Relaxed structures from a DFT study of the coincidence interface of Mo(001) with TiN(001)

They can include metastable forms and reference structures, such as a clean host or a free molecule. Learned potentials proposed many of the starting structures, and made any amorphous part.

A slab (Mo37N36Ti36), relaxed in r2SCAN with the first 18 atoms held:
109
Lattice="6.3013 6.3013 0 -6.3013 6.3013 0 0 0 27.9718" pbc="T T F"
Ti 0.003 2.094 21.973
Ti -2.098 4.195 21.973
N 0.003 4.195 21.973
Ti 2.103 4.195 21.973
Ti -4.198 6.295 21.973
N -2.098 6.295 21.973
Ti 0.003 6.295 21.973
N 2.103 6.295 21.973
Ti 4.204 6.295 21.973
N -4.198 8.395 21.973
Ti -2.098 8.395 21.973
N 0.003 8.395 21.973
Ti 2.103 8.395 21.973
N 4.204 8.395 21.973
N -2.098 10.496 21.973
Ti 0.003 10.496 21.973
N 2.103 10.496 21.973
N 0.003 12.596 21.973
Mo 0.148 1.179 7.54
Mo -3.012 4.34 7.54
Mo 0.573 11.066 7.525
Mo 0.35 4.541 7.628
Mo 3.534 4.537 7.632
Mo -2.785 7.708 7.614
Mo 0.345 7.726 7.632
Mo 3.723 7.915 7.55
Mo 1.953 3.002 8.946
Mo -1.19 6.144 8.946
Mo 1.917 6.108 8.915
Mo -1.182 3.009 9.04
Mo 5.05 6.095 9.037
Mo -4.334 6.159 9.024
Mo 1.903 9.242 9.037
Mo -1.233 9.261 8.996
Mo 0.356 10.849 10.546
Mo 0.374 1.408 10.58
Mo -2.784 4.566 10.58
Mo -2.781 7.712 10.617
Mo 3.497 7.689 10.616
Mo 0.368 4.559 10.68
Mo 3.5 4.552 10.673
Mo 0.36 7.692 10.673
Mo 1.94 2.954 12.119
Mo -4.365 6.128 12.146
Mo -1.238 6.131 12.119
Mo 1.969 6.16 12.082
Mo -1.198 2.994 12.212
Mo 5.072 6.104 12.187
Mo -1.204 9.289 12.232
Mo 1.912 9.264 12.187
Mo 0.36 1.507 13.604
Mo -2.685 4.551 13.604
Mo 3.338 7.529 13.644
Mo -2.738 7.755 13.628
Mo 0.353 10.846 13.572
Ti 4.162 4.21 15.496
Ti 0.019 8.354 15.496
Ti 0.032 4.223 15.627
N 4.15 6.334 15.638
N 2.143 8.342 15.638
N -2.124 8.369 15.603
N 0.001 10.495 15.634
N 0.034 2.085 15.663
Ti 2.072 2.163 15.728
N -2.107 4.226 15.663
N 2.101 4.21 15.677
Ti 2.049 6.241 15.706
Ti -2.029 6.264 15.728
N 0.018 6.293 15.677
Ti 6.246 6.275 15.724
Ti 2.084 10.438 15.724
Ti -1.997 2.195 15.753
N -4.199 6.294 15.792
N 0.008 4.199 17.728
Ti -2.089 8.405 17.716
N 0.001 8.394 17.691
N -2.099 10.494 17.691
Ti -0.013 10.48 17.723
N -2.096 2.096 17.795
Ti 0.018 2.091 17.781
Ti -2.101 4.21 17.781
Ti 2.116 4.2 17.818
Ti -4.197 6.296 17.772
N -2.092 6.304 17.794
Ti 0.008 6.308 17.818
N 2.101 6.293 17.762
Ti 4.186 6.292 17.775
N -4.189 8.401 17.794
Ti 2.101 8.378 17.775
N 2.099 10.485 17.789
N -0.008 12.592 17.789
N 0.004 2.094 19.939
N -2.098 4.196 19.939
Ti 0.005 4.196 19.889
N 2.108 4.196 19.949
Ti -2.095 6.301 19.892
N 0.004 6.299 19.949
Ti 2.103 6.295 19.873
N 4.202 6.292 19.938
Ti -4.192 8.398 19.892
N -2.095 8.398 19.922
Ti 0 8.402 19.894
N 2.101 8.394 19.938
Ti 4.202 8.394 19.888
Ti -2.091 10.493 19.894
N 0 10.493 19.916
Ti 2.095 10.492 19.896
Ti -0.001 12.589 19.896
N -4.199 6.294 19.954

A slab (Mo38N36Ti36), relaxed in r2SCAN with the first 18 atoms held:
110
Lattice="6.3013 6.3013 0 -6.3013 6.3013 0 0 0 27.9718" pbc="T T F"
Ti 0.001 2.098 21.973
Ti -2.1 4.198 21.973
N 0.001 4.198 21.973
Ti 2.101 4.198 21.973
Ti -4.2 6.299 21.973
N -2.1 6.299 21.973
Ti 0.001 6.299 21.973
N 2.101 6.299 21.973
Ti 4.202 6.299 21.973
N -4.2 8.399 21.973
Ti -2.1 8.399 21.973
N 0.001 8.399 21.973
Ti 2.101 8.399 21.973
N 4.202 8.399 21.973
N -2.1 10.5 21.973
Ti 0.001 10.5 21.973
N 2.101 10.5 21.973
N 0.001 12.6 21.973
Mo 0.001 1.286 7.442
Mo 0.001 11.311 7.442
Mo -3.316 4.52 7.486
Mo 3.317 4.52 7.486
Mo 0.001 4.75 7.527
Mo 0.001 7.847 7.527
Mo -3.316 8.077 7.486
Mo 3.317 8.077 7.486
Mo -1.541 6.299 8.824
Mo 1.543 6.299 8.824
Mo -1.562 3.177 8.937
Mo 1.563 3.177 8.937
Mo -1.562 9.42 8.937
Mo 1.563 9.42 8.937
Mo -4.687 6.299 8.959
Mo 4.689 6.299 8.959
Mo 0.001 1.559 10.471
Mo -3.135 4.732 10.526
Mo 3.136 4.732 10.526
Mo -3.135 7.865 10.526
Mo 3.136 7.865 10.526
Mo 0.001 11.038 10.471
Mo 0.001 4.729 10.569
Mo 0.001 7.869 10.569
Mo -1.565 6.299 12.009
Mo 1.567 6.299 12.009
Mo -1.552 3.147 12.115
Mo 1.554 3.147 12.115
Mo -4.704 6.299 12.125
Mo 4.706 6.299 12.125
Mo -1.552 9.451 12.115
Mo 1.554 9.451 12.115
Mo 0.001 1.617 13.528
Mo 0.001 10.98 13.528
Mo -2.909 4.74 13.58
Mo 2.91 4.74 13.58
Mo -2.909 7.857 13.58
Mo 2.91 7.857 13.58
Ti 0.001 4.246 15.548
Ti 0.001 8.351 15.548
N 0.001 2.093 15.631
N -2.127 4.245 15.609
N 2.128 4.245 15.609
N -2.127 8.353 15.609
N 2.128 8.353 15.609
N 0.001 10.504 15.631
Ti -2.04 2.165 15.682
Ti 2.041 2.165 15.682
Ti -2.049 6.299 15.697
N 0.001 6.299 15.687
Ti 2.051 6.299 15.697
Ti -2.04 10.432 15.682
Ti 2.041 10.432 15.682
N -4.218 6.299 15.794
N 4.22 6.299 15.794
Ti 0.001 12.6 15.761
Ti -2.105 4.213 17.748
N 0.001 4.205 17.698
Ti 2.106 4.213 17.748
Ti -2.105 8.384 17.748
N 0.001 8.392 17.698
Ti 2.106 8.384 17.748
N -2.101 2.108 17.775
Ti 0.001 2.115 17.765
N 2.103 2.108 17.775
Ti -4.18 6.299 17.782
N -2.093 6.299 17.779
Ti 0.001 6.299 17.804
N 2.095 6.299 17.779
Ti 4.181 6.299 17.782
N -2.101 10.489 17.775
Ti 0.001 10.483 17.765
N 2.103 10.489 17.775
N 0.001 12.6 17.805
Ti -2.1 2.101 19.896
N 0.001 2.101 19.929
Ti 2.101 2.101 19.896
N -2.099 4.199 19.927
Ti 0.001 4.199 19.889
N 2.1 4.199 19.927
Ti -2.1 6.299 19.891
N 0.001 6.299 19.943
Ti 2.101 6.299 19.891
N -2.099 8.398 19.927
Ti 0.001 8.398 19.889
N 2.1 8.398 19.927
Ti -2.1 10.496 19.896
N 0.001 10.496 19.929
Ti 2.101 10.496 19.896
Ti 0.001 12.6 19.899
N -4.2 6.299 19.951
N 4.202 6.299 19.951

A slab (Mo39N36Ti36), relaxed in r2SCAN with the first 18 atoms held:
111
Lattice="6.3013 6.3013 0 -6.3013 6.3013 0 0 0 27.9718" pbc="T T F"
Ti 0.003 2.093 21.973
Ti -2.097 4.193 21.973
N 0.003 4.193 21.973
Ti 2.103 4.193 21.973
Ti -4.198 6.294 21.973
N -2.097 6.294 21.973
Ti 0.003 6.294 21.973
N 2.103 6.294 21.973
Ti 4.204 6.294 21.973
N -4.198 8.394 21.973
Ti -2.097 8.394 21.973
N 0.003 8.394 21.973
Ti 2.103 8.394 21.973
N 4.204 8.394 21.973
N -2.097 10.495 21.973
Ti 0.003 10.495 21.973
N 2.103 10.495 21.973
N 0.003 12.595 21.973
Mo 0.003 10.495 7.326
Mo 0.003 0.664 7.393
Mo -3.526 4.193 7.393
Mo 0.003 4.193 7.431
Mo 3.532 4.193 7.393
Mo 0.003 7.722 7.393
Mo -3.148 7.344 7.492
Mo 3.154 7.344 7.492
Mo -1.566 2.624 8.77
Mo 1.572 2.624 8.77
Mo -1.566 5.763 8.77
Mo 1.572 5.763 8.77
Mo -4.709 5.783 8.944
Mo 4.715 5.783 8.944
Mo -1.586 8.905 8.944
Mo 1.592 8.905 8.944
Mo 0.003 1.066 10.446
Mo -3.125 4.193 10.446
Mo 0.003 4.193 10.41
Mo 3.131 4.193 10.446
Mo 0.003 7.321 10.446
Mo -3.148 7.344 10.53
Mo 3.154 7.344 10.53
Mo 0.003 10.495 10.462
Mo -1.549 2.641 11.973
Mo 1.555 2.641 11.973
Mo -1.549 5.746 11.973
Mo 1.555 5.746 11.973
Mo -4.72 5.772 12.108
Mo 4.726 5.772 12.108
Mo -1.575 8.916 12.108
Mo 1.581 8.916 12.108
Mo 0.003 1.326 13.513
Mo -2.864 4.193 13.513
Mo 2.87 4.193 13.513
Mo 0.003 7.061 13.513
Mo 0.003 10.495 13.507
Mo -3.148 7.344 13.592
Mo 3.154 7.344 13.592
N 0.003 2.067 15.583
N -2.124 4.193 15.583
Ti 0.003 4.193 15.567
N 2.13 4.193 15.583
N 0.003 6.32 15.583
Ti -2.046 2.144 15.677
Ti 2.052 2.144 15.677
Ti -2.046 6.242 15.677
Ti 2.052 6.242 15.677
N -4.168 6.324 15.706
N 4.174 6.324 15.706
N -2.128 8.364 15.706
Ti 0.003 8.439 15.721
N 2.134 8.364 15.706
Ti -2.053 10.495 15.721
N 0.003 10.495 15.666
Ti 2.059 10.495 15.721
Ti 0.003 12.551 15.721
Ti 0.003 2.092 17.75
Ti -2.098 4.193 17.75
N 0.003 4.193 17.686
Ti 2.104 4.193 17.75
Ti 0.003 6.294 17.75
N -2.09 2.101 17.772
N 2.096 2.101 17.772
N -4.192 4.193 17.781
N -6.298 6.299 17.781
Ti -4.172 6.319 17.791
N -2.09 6.286 17.772
N 2.096 6.286 17.772
Ti 4.178 6.319 17.791
Ti -2.123 8.368 17.791
N 0.003 8.389 17.781
Ti 2.129 8.368 17.791
N -2.103 10.495 17.781
Ti 0.003 10.495 17.79
N 0.003 2.096 19.926
N -2.094 4.193 19.926
Ti 0.003 4.193 19.879
N 2.1 4.193 19.926
N -4.199 6.293 19.943
Ti -2.097 6.293 19.893
N 0.003 6.291 19.926
Ti 2.103 6.293 19.893
N 4.205 6.293 19.943
Ti -4.199 8.395 19.893
N -2.097 8.395 19.943
Ti 0.003 8.391 19.893
N 2.103 8.395 19.943
Ti 4.205 8.395 19.893
Ti -2.101 10.495 19.893
N 0.003 10.495 19.939
Ti 2.107 10.495 19.893
Ti 0.003 12.598 19.893

A slab (Mo39N36Ti36), relaxed in r2SCAN with the first 18 atoms held:
111
Lattice="6.3013 6.3013 0 -6.3013 6.3013 0 0 0 27.9718" pbc="T T F"
Ti 0 2.099 21.973
Ti -2.101 4.199 21.973
N 0 4.199 21.973
Ti 2.1 4.199 21.973
Ti -4.201 6.3 21.973
N -2.101 6.3 21.973
Ti 0 6.3 21.973
N 2.1 6.3 21.973
Ti 4.2 6.3 21.973
N -4.201 8.4 21.973
Ti -2.101 8.4 21.973
N 0 8.4 21.973
Ti 2.1 8.4 21.973
N 4.2 8.4 21.973
N -2.101 10.501 21.973
Ti 0 10.501 21.973
N 2.1 10.501 21.973
N 0 12.601 21.973
Mo 0 2.099 7.328
Mo 0 4.87 7.394
Mo -3.53 8.4 7.394
Mo 0 8.4 7.431
Mo 3.529 8.4 7.394
Mo 0 11.93 7.394
Mo -3.151 5.249 7.493
Mo 3.15 5.249 7.493
Mo -1.57 6.831 8.771
Mo 1.569 6.831 8.771
Mo -1.57 9.969 8.771
Mo 1.569 9.969 8.771
Mo -1.59 3.688 8.945
Mo 1.589 3.688 8.945
Mo -4.712 6.811 8.945
Mo 4.711 6.811 8.945
Mo 0 5.273 10.447
Mo -3.128 8.4 10.447
Mo 0 8.4 10.412
Mo 3.127 8.4 10.447
Mo 0 11.527 10.447
Mo 0 2.099 10.462
Mo -3.151 5.249 10.531
Mo 3.15 5.249 10.531
Mo -1.553 6.848 11.974
Mo 1.552 6.848 11.974
Mo -1.553 9.952 11.974
Mo 1.552 9.952 11.974
Mo -1.579 3.677 12.108
Mo 1.578 3.677 12.108
Mo -4.724 6.822 12.108
Mo 4.723 6.822 12.108
Mo 0 2.099 13.507
Mo 0 5.531 13.513
Mo -2.869 8.4 13.513
Mo 2.868 8.4 13.513
Mo 0 11.269 13.513
Mo -3.151 5.249 13.592
Mo 3.15 5.249 13.592
N 0 6.273 15.583
N -2.127 8.4 15.583
Ti 0 8.4 15.566
N 2.126 8.4 15.583
N 0 10.527 15.583
Ti 0 0.043 15.722
Ti -2.056 2.099 15.722
N 0 2.099 15.666
Ti 2.055 2.099 15.722
N -2.131 4.229 15.706
Ti 0 4.155 15.722
N 2.13 4.229 15.706
N -4.171 6.269 15.706
N 4.17 6.269 15.706
Ti -2.049 6.351 15.676
Ti 2.048 6.351 15.676
Ti -2.049 10.449 15.676
Ti 2.048 10.449 15.676
Ti 0 6.299 17.75
Ti -2.101 8.4 17.75
N 0 8.4 17.686
Ti 2.1 8.4 17.75
Ti 0 10.501 17.75
Ti 0 2.099 17.791
Ti -2.127 4.225 17.791
N 0 4.205 17.781
Ti 2.126 4.225 17.791
Ti -4.176 6.274 17.791
N -2.093 6.307 17.772
N 2.092 6.307 17.772
Ti 4.175 6.274 17.791
N -4.196 8.4 17.781
N 4.195 8.4 17.781
N -2.093 10.493 17.772
N 2.092 10.493 17.772
N 0 12.595 17.781
N 0 2.099 19.939
N -2.1 4.199 19.943
Ti 0 4.202 19.893
N 2.099 4.199 19.943
N -4.202 6.3 19.943
Ti -2.1 6.3 19.893
N 0 6.303 19.926
Ti 2.099 6.3 19.893
N 4.201 6.3 19.943
Ti -4.198 8.4 19.893
N -2.098 8.4 19.926
Ti 0 8.4 19.879
N 2.097 8.4 19.926
Ti 4.197 8.4 19.893
Ti -2.1 10.5 19.893
N 0 10.497 19.926
Ti 2.099 10.5 19.893
Ti 0 12.598 19.893

A slab (Mo40N36Ti36), relaxed in r2SCAN with the first 18 atoms held:
112
Lattice="6.3013 6.3013 0 -6.3013 6.3013 0 0 0 27.9718" pbc="T T F"
Ti 0.003 2.093 21.973
Ti -2.097 4.193 21.973
N 0.003 4.193 21.973
Ti 2.104 4.193 21.973
Ti -4.198 6.294 21.973
N -2.097 6.294 21.973
Ti 0.003 6.294 21.973
N 2.104 6.294 21.973
Ti 4.204 6.294 21.973
N -4.198 8.394 21.973
Ti -2.097 8.394 21.973
N 0.003 8.394 21.973
Ti 2.104 8.394 21.973
N 4.204 8.394 21.973
N -2.097 10.495 21.973
Ti 0.003 10.495 21.973
N 2.104 10.495 21.973
N 0.003 12.595 21.973
Mo 0.003 10.495 7.249
Mo -0.042 1.06 7.268
Mo -3.13 4.148 7.268
Mo 0.003 4.193 7.263
Mo 3.136 4.238 7.268
Mo -3.147 7.344 7.303
Mo 0.048 7.326 7.268
Mo 3.154 7.344 7.271
Mo -1.575 2.615 8.64
Mo -4.709 5.782 8.604
Mo 1.582 5.772 8.64
Mo -1.586 8.906 8.604
Mo 1.578 2.619 8.657
Mo -1.571 5.768 8.657
Mo 4.729 5.769 8.66
Mo 1.579 8.919 8.66
Mo 0.003 10.495 10.198
Mo -0.036 1.068 10.27
Mo -3.122 4.154 10.27
Mo 0.003 4.193 10.276
Mo 3.129 4.232 10.27
Mo 0.042 7.318 10.27
Mo 3.154 7.344 10.302
Mo -3.147 7.344 10.353
Mo -4.842 5.649 11.63
Mo -1.452 9.039 11.63
Mo -1.534 2.656 11.799
Mo 1.541 5.731 11.799
Mo 1.613 2.584 11.922
Mo -1.606 5.803 11.922
Mo 4.71 5.788 11.902
Mo 1.598 8.9 11.902
Mo -0.075 1.339 13.435
Mo -2.851 4.115 13.435
Mo 2.858 4.272 13.435
Mo 0.082 7.048 13.435
Mo 3.154 7.344 13.433
Mo 0.003 10.495 13.394
Mo -4.053 6.438 13.821
Mo -2.242 8.25 13.821
N -0.016 2.068 15.536
N -2.122 4.174 15.536
Ti 0.003 4.193 15.528
N 2.128 4.212 15.536
N 0.022 6.318 15.536
N 0.003 10.495 15.625
Ti -2.072 2.118 15.654
Ti 2.032 2.164 15.678
Ti -2.026 6.222 15.678
Ti 2.078 6.268 15.654
N 4.184 6.314 15.695
Ti 0.049 8.441 15.735
N 2.124 8.374 15.695
Ti 2.057 10.449 15.735
Ti -2.05 10.54 15.735
Ti -0.042 12.548 15.735
N -4.205 6.286 15.801
N -2.089 8.402 15.801
Ti 0 2.1 17.746
Ti -2.09 4.189 17.746
N 0.003 4.193 17.666
Ti 2.096 4.197 17.746
Ti 0.007 6.286 17.746
N -2.093 2.097 17.762
N 2.095 2.102 17.771
N 4.195 4.201 17.79
Ti -4.189 6.302 17.787
N -2.088 6.285 17.771
N 2.1 6.29 17.762
Ti 4.179 6.318 17.812
N 6.297 6.303 17.79
Ti -2.106 8.386 17.787
N 0.011 8.385 17.79
Ti 2.129 8.369 17.812
Ti 0.003 10.495 17.804
N 2.113 10.487 17.79
Ti -2.091 2.099 19.889
N 0.003 2.096 19.92
Ti 2.098 2.099 19.894
Ti -4.194 4.193 19.895
N -2.094 4.193 19.92
Ti 0.003 4.193 19.879
N 2.1 4.194 19.92
Ti -6.298 6.298 19.895
N -4.196 6.295 19.943
Ti -2.091 6.288 19.894
N 0.004 6.29 19.92
Ti 2.097 6.287 19.889
N 4.202 6.296 19.949
N -2.098 8.393 19.943
Ti 0.003 8.39 19.895
N 2.106 8.392 19.949
Ti -2.101 10.494 19.895
N 0.003 10.495 19.94

A slab (Mo41N36Ti36), relaxed in r2SCAN with the first 18 atoms held:
113
Lattice="6.3013 6.3013 0 -6.3013 6.3013 0 0 0 27.9718" pbc="T T F"
Ti -0.004 2.103 21.973
N 2.096 2.103 21.973
Ti -2.105 4.203 21.973
N -0.004 4.203 21.973
Ti 2.096 4.203 21.973
N 4.197 4.203 21.973
Ti -4.205 6.304 21.973
N -2.105 6.304 21.973
Ti -0.004 6.304 21.973
N 2.096 6.304 21.973
Ti 4.197 6.304 21.973
N 6.297 6.304 21.973
Ti -2.105 8.404 21.973
N -0.004 8.404 21.973
Ti 2.096 8.404 21.973
N 4.197 8.404 21.973
Ti -0.004 10.505 21.973
N 2.096 10.505 21.973
Mo -0.004 3.091 7.103
Mo 3.147 3.153 7.13
Mo -3.217 6.304 7.103
Mo -0.004 6.304 7.062
Mo 3.209 6.304 7.103
Mo 6.297 6.304 7.117
Mo -0.004 9.517 7.103
Mo 3.147 9.454 7.13
Mo -1.59 4.718 8.439
Mo 1.582 4.718 8.439
Mo -1.59 7.89 8.439
Mo 1.582 7.89 8.439
Mo 1.573 1.58 8.502
Mo 4.72 4.727 8.502
Mo 4.72 7.881 8.502
Mo 1.573 11.028 8.502
Mo -0.004 6.304 9.991
Mo -0.004 3.096 10.112
Mo -3.212 6.304 10.112
Mo 3.204 6.304 10.112
Mo 6.297 6.304 10.138
Mo -0.004 9.512 10.112
Mo 3.147 3.153 10.172
Mo 3.147 9.454 10.172
Mo -1.466 4.842 11.508
Mo 1.458 4.842 11.508
Mo -1.466 7.765 11.508
Mo 1.458 7.765 11.508
Mo 1.607 1.613 11.701
Mo 4.686 4.693 11.701
Mo 4.686 7.915 11.701
Mo 1.607 10.994 11.701
Mo -0.004 6.304 13.284
Mo -0.004 2.735 13.419
Mo -3.573 6.304 13.419
Mo 3.565 6.304 13.419
Mo -0.004 9.873 13.419
Mo -2.247 4.061 13.743
Mo 2.239 4.061 13.743
Mo -2.247 8.547 13.743
Mo 2.239 8.547 13.743
N -0.004 2.116 15.535
N -4.192 6.304 15.535
N 4.184 6.304 15.535
Ti 6.297 6.304 15.48
N -0.004 10.492 15.535
N -0.004 6.304 15.607
Ti 2.043 2.049 15.7
Ti -0.004 4.256 15.698
Ti 4.25 4.257 15.7
Ti -2.052 6.304 15.698
Ti 2.044 6.304 15.698
Ti -0.004 8.352 15.698
Ti 4.25 8.351 15.7
Ti 2.043 10.558 15.7
N -2.105 4.203 15.764
N 2.096 4.203 15.764
N -2.105 8.404 15.764
N 2.096 8.404 15.764
N 6.297 6.304 17.677
Ti -0.004 2.09 17.752
N 2.095 2.102 17.772
Ti -2.104 4.204 17.793
N -0.004 4.194 17.784
Ti 2.096 4.204 17.793
N 4.198 4.204 17.772
Ti -4.218 6.304 17.752
N -2.114 6.304 17.784
Ti -0.004 6.304 17.827
N 2.105 6.304 17.784
Ti 4.21 6.304 17.752
Ti -2.104 8.404 17.793
N -0.004 8.413 17.784
Ti 2.096 8.404 17.793
N 4.198 8.403 17.772
Ti -0.004 10.518 17.752
N 2.095 10.506 17.772
N -0.004 2.101 19.92
Ti 2.09 2.096 19.888
N -2.108 4.2 19.94
Ti -0.004 4.2 19.904
N 2.1 4.2 19.94
Ti 4.203 4.21 19.888
N -4.207 6.304 19.92
Ti -2.108 6.304 19.904
N -0.004 6.304 19.941
Ti 2.1 6.304 19.904
N 4.199 6.304 19.92
Ti 6.297 6.304 19.893
N -2.108 8.408 19.94
Ti -0.004 8.408 19.904
N 2.1 8.408 19.94
Ti 4.203 8.398 19.888
N -0.004 10.507 19.92
Ti 2.09 10.511 19.888

A slab (Mo42N36Ti36), relaxed in r2SCAN with the first 18 atoms held:
114
Lattice="6.3013 6.3013 0 -6.3013 6.3013 0 0 0 27.9718" pbc="T T F"
N -0.002 0.001 21.973
N -2.102 2.102 21.973
Ti -0.002 2.102 21.973
N 2.099 2.102 21.973
N -4.203 4.202 21.973
Ti -2.102 4.202 21.973
N -0.002 4.202 21.973
Ti 2.099 4.202 21.973
N 4.199 4.202 21.973
Ti -4.203 6.303 21.973
N -2.102 6.303 21.973
Ti -0.002 6.303 21.973
N 2.099 6.303 21.973
Ti 4.199 6.303 21.973
Ti -2.102 8.403 21.973
N -0.002 8.403 21.973
Ti 2.099 8.403 21.973
Ti -0.002 10.503 21.973
Mo -0.002 2.102 6.957
Mo -3.153 5.252 7.004
Mo -0.002 5.283 6.987
Mo 3.149 5.252 7.004
Mo -3.122 8.403 6.987
Mo -0.002 8.403 7.016
Mo 3.118 8.403 6.987
Mo -0.002 11.523 6.987
Mo -1.585 3.685 8.332
Mo 1.581 3.685 8.332
Mo -4.72 6.82 8.332
Mo 4.716 6.82 8.332
Mo -1.579 6.826 8.377
Mo 1.575 6.826 8.377
Mo -1.579 9.98 8.377
Mo 1.575 9.98 8.377
Mo -0.002 2.102 9.909
Mo -3.153 5.252 10.018
Mo -0.002 5.294 10.006
Mo 3.149 5.252 10.018
Mo -3.111 8.403 10.006
Mo -0.002 8.403 9.985
Mo 3.107 8.403 10.006
Mo -0.002 11.512 10.006
Mo -1.46 3.56 11.445
Mo 1.456 3.56 11.445
Mo -4.845 6.945 11.445
Mo 4.841 6.945 11.445
Mo -1.667 6.738 11.557
Mo 1.663 6.738 11.557
Mo -1.667 10.068 11.557
Mo 1.663 10.068 11.557
Mo -0.002 8.403 12.75
Mo -0.002 2.102 13.22
Mo -0.002 5.665 13.368
Mo -2.74 8.403 13.368
Mo 2.736 8.403 13.368
Mo -0.002 11.141 13.368
Mo -2.238 4.337 13.71
Mo 2.234 4.337 13.71
Mo -4.067 6.167 13.71
Mo 4.064 6.167 13.71
Ti -0.002 8.403 15.328
N -0.002 2.102 15.587
N -0.002 6.289 15.575
N -2.115 8.403 15.575
N 2.112 8.403 15.575
N -0.002 10.517 15.575
Ti -0.002 0.057 15.685
Ti -2.046 2.102 15.685
Ti 2.042 2.102 15.685
Ti -0.002 4.146 15.685
N -2.104 4.204 15.742
N 2.1 4.204 15.742
N -4.201 6.301 15.742
N 4.197 6.301 15.742
Ti -2.047 6.358 15.712
Ti 2.043 6.358 15.712
Ti -2.047 10.448 15.712
Ti 2.043 10.448 15.712
N -0.002 8.403 17.732
Ti -0.002 2.102 17.817
N -4.201 4.204 17.769
Ti -2.094 4.194 17.782
N -0.002 4.215 17.778
Ti 2.091 4.194 17.782
N 4.197 4.204 17.769
Ti -4.211 6.311 17.782
N -2.104 6.301 17.769
Ti -0.002 6.327 17.778
N 2.1 6.301 17.769
Ti 4.207 6.311 17.782
N -4.19 8.403 17.778
Ti -2.078 8.403 17.778
Ti 2.074 8.403 17.778
N 4.186 8.403 17.778
Ti -0.002 10.479 17.778
N -0.002 12.591 17.778
N -0.002 2.102 19.938
Ti 2.1 2.102 19.9
N -2.106 4.205 19.939
Ti -0.002 4.204 19.9
N 2.102 4.205 19.939
N -4.2 6.299 19.939
Ti -2.099 6.306 19.877
N -0.002 6.304 19.932
Ti 2.095 6.306 19.877
N 4.196 6.299 19.939
Ti 6.299 6.301 19.9
N -2.101 8.403 19.932
Ti -0.002 8.403 19.912
N 2.098 8.403 19.932
Ti 4.197 8.403 19.9
Ti -2.099 10.5 19.877
N -0.002 10.502 19.932
Ti 2.095 10.5 19.877

A slab (Mo43N36Ti36), relaxed in r2SCAN with the first 18 atoms held:
115
Lattice="6.3013 6.3013 0 -6.3013 6.3013 0 0 0 27.9718" pbc="T T F"
Ti 0.003 2.096 21.973
Ti -2.098 4.196 21.973
N 0.003 4.196 21.973
Ti 2.103 4.196 21.973
Ti -4.198 6.297 21.973
N -2.098 6.297 21.973
Ti 0.003 6.297 21.973
N 2.103 6.297 21.973
Ti 4.203 6.297 21.973
N -4.198 8.397 21.973
Ti -2.098 8.397 21.973
N 0.003 8.397 21.973
Ti 2.103 8.397 21.973
N 4.203 8.397 21.973
N -2.098 10.497 21.973
Ti 0.003 10.497 21.973
N 2.103 10.497 21.973
N 0.003 12.598 21.973
Mo -2.919 3.949 6.605
Mo -2.56 6.758 6.608
Mo 0.25 7.118 6.605
Mo 0.595 9.905 6.637
Mo 0.314 0.723 6.729
Mo 0.571 3.628 6.676
Mo 3.476 3.884 6.729
Mo 3.697 6.803 6.727
Mo -1.118 5.317 7.984
Mo 2.024 8.476 8.048
Mo -1.136 2.177 8.093
Mo 2 2.199 8.128
Mo 2.021 5.335 8.093
Mo -4.325 5.376 8.054
Mo 5.149 5.351 8.136
Mo -1.178 8.523 8.054
Mo -2.716 3.753 9.627
Mo -2.726 6.925 9.618
Mo 0.445 6.915 9.627
Mo 0.446 3.752 9.677
Mo 0.414 10.086 9.68
Mo 0.43 0.64 9.819
Mo 3.558 3.768 9.819
Mo 3.601 6.899 9.789
Mo -1.172 5.37 11.016
Mo -4.253 5.252 11.136
Mo -1.053 8.452 11.136
Mo 1.926 8.574 11.199
Mo -1.308 2.197 11.251
Mo 1.99 2.209 11.348
Mo 2.002 5.507 11.251
Mo 5.25 5.25 11.379
Mo 0.212 3.987 12.55
Mo -2.626 6.825 12.581
Mo 0.525 9.975 12.866
Mo -2.38 4.123 13.457
Mo 0.076 6.579 13.457
Mo -4.713 6.142 13.648
Mo 4.218 6.282 13.631
Mo 2.428 8.072 13.618
Mo -1.943 8.912 13.648
Mo -0.139 1.8 13.677
Mo 2.399 4.338 13.677
Ti -0.024 4.223 15.498
Ti -2.12 6.319 15.491
N -2.119 4.205 15.578
N -0.006 6.318 15.578
Ti -4.197 8.395 15.577
Ti 0.048 8.426 15.628
Ti 2.074 10.452 15.628
Ti -2.078 2.099 15.7
N -0.002 2.097 15.716
N 2.101 4.201 15.716
N -4.229 6.272 15.686
Ti 2.099 6.277 15.7
N 4.224 6.276 15.742
N -2.073 8.428 15.686
N 2.126 8.374 15.703
Ti -2.024 10.518 15.776
N 0.013 10.487 15.761
Ti -0.018 12.524 15.776
Ti -2.094 4.213 17.747
N -0.009 4.207 17.716
N -2.098 6.296 17.705
Ti -0.015 6.293 17.747
N -4.195 8.393 17.737
N -2.095 2.101 17.781
Ti 0.009 2.12 17.775
N -4.182 4.192 17.762
Ti 2.079 4.19 17.775
N -6.293 6.296 17.813
Ti -4.183 6.294 17.765
N 2.097 6.293 17.781
Ti 4.202 6.298 17.814
Ti -2.096 8.382 17.765
N 0.007 8.381 17.762
Ti 2.107 8.393 17.791
N -2.097 10.492 17.813
Ti 0.034 10.466 17.852
Ti -2.095 2.107 19.895
N 0.005 2.099 19.93
Ti -4.19 4.196 19.898
N -2.094 4.2 19.915
Ti 0.003 4.196 19.903
N 2.099 4.194 19.93
Ti -6.288 6.302 19.901
N -4.19 6.296 19.929
Ti -2.095 6.294 19.893
N -0.001 6.293 19.915
Ti 2.091 6.293 19.895
N 4.204 6.296 19.949
Ti -4.2 8.399 19.902
N -2.098 8.389 19.929
Ti 0.003 8.389 19.898
N 2.104 8.396 19.936
Ti -2.104 10.487 19.901
N 0.005 10.496 19.962
